Relaxed crystal structures

K3Zn2F7 (I4/mmm), relaxed in PBE:
{"group": "I4/mmm", "cell": {"a": 4.14, "c": 21.442}, "sites": [["K", "2a", 0, 0, 0], ["K", "4e", 0, 0, 0.1845], ["Zn", "4e", 0, 0, 0.4033], ["F", "2b", 0, 0, 0.5], ["F", "4e", 0, 0, 0.3084], ["F", "8g", 0, 0.5, 0.0952]]}

ZnHfF6 (Fm-3m), relaxed in PBE:
{"group": "Fm-3m", "cell": {"a": 8.135}, "sites": [["Zn", "4a", 0, 0, 0], ["Hf", "4b", 0.5, 0.5, 0.5], ["F", "24e", 0.2522, 0, 0]]}

CsZnAlF6 (Imma), relaxed in PBE:
{"group": "Imma", "cell": {"a": 7.203, "b": 7.348, "c": 10.343}, "sites": [["Cs", "4e", 0, 0.25, 0.6214], ["Zn", "4a", 0, 0, 0], ["Al", "4c", 0.25, 0.25, 0.25], ["F", "4e", 0, 0.25, 0.9207], ["F", "4e", 0, 0.25, 0.2948], ["F", "16j", 0.2109, 0.0741, 0.1294]]}

ZnSiF6 (R-3), relaxed in PBE:
{"group": "R-3", "cell": {"a": 5.061, "c": 13.025}, "sites": [["Zn", "3a", 0, 0, 0], ["Si", "3b", 0, 0, 0.5], ["F", "18f", 0.2811, 0.3677, 0.0909]]}

ZnHfF6 (P-31c), relaxed in PBE:
{"group": "P-31c", "cell": {"a": 5.303, "c": 9.6}, "sites": [["Zn", "2b", 0, 0, 0], ["Hf", "2c", "1/3", "2/3", 0.25], ["F", "12i", 0.2865, 0.339, 0.125]]}

KZnHfF7 (Cmcm), relaxed in PBE:
{"group": "Cmcm", "cell": {"a": 6.613, "b": 10.927, "c": 8.141}, "sites": [["K", "4a", 0, 0, 0], ["Zn", "4c", 0, 0.309, 0.25], ["Hf", "4c", 0, 0.6898, 0.25], ["F", "4c", 0, 0.5025, 0.25], ["F", "8f", 0, 0.3008, -0.0009], ["F", "8g", 0.3148, 0.348, 0.25], ["F", "8g", 0.1958, 0.1399, 0.25]]}

ZnSnF6 (R-3), relaxed in PBE:
{"group": "R-3", "cell": {"a": 5.397, "c": 14.023}, "sites": [["Zn", "3a", 0, 0, 0], ["Sn", "3b", 0, 0, 0.5], ["F", "18f", 0.2732, 0.3383, 0.0844]]}

LiZnAlF6 (P-31c), relaxed in PBE:
{"group": "P-31c", "cell": {"a": 4.952, "c": 8.925}, "sites": [["Zn", "2b", 0, 0, 0], ["Al", "2c", "1/3", "2/3", 0.25], ["Li", "2d", "2/3", "1/3", 0.25], ["F", "12i", 0.3308, 0.3594, 0.1345]]}

ZnZrF6 (P-31c), relaxed in PBE:
{"group": "P-31c", "cell": {"a": 5.327, "c": 9.744}, "sites": [["Zr", "2b", 0, 0, 0], ["Zn", "2c", "1/3", "2/3", 0.25], ["F", "12i", 0.2765, 0.3345, 0.1214]]}

ZnHfF6 (P-31c), relaxed in PBE:
{"group": "P-31c", "cell": {"a": 5.309, "c": 9.718}, "sites": [["Hf", "2b", 0, 0, 0], ["Zn", "2c", "1/3", "2/3", 0.25], ["F", "12i", 0.278, 0.3338, 0.1211]]}

NaYZnF6 (R3), relaxed in PBE:
{"group": "R3", "cell": {"a": 5.794, "c": 14.397}, "sites": [["Zn", "3a", 0, 0, 0], ["Y", "3a", 0, 0, 0.5037], ["Na", "3a", 0, 0, 0.2173], ["F", "9b", 0.2287, 0.311, 0.0908], ["F", "9b", 0.7281, 0.6771, 0.923]]}
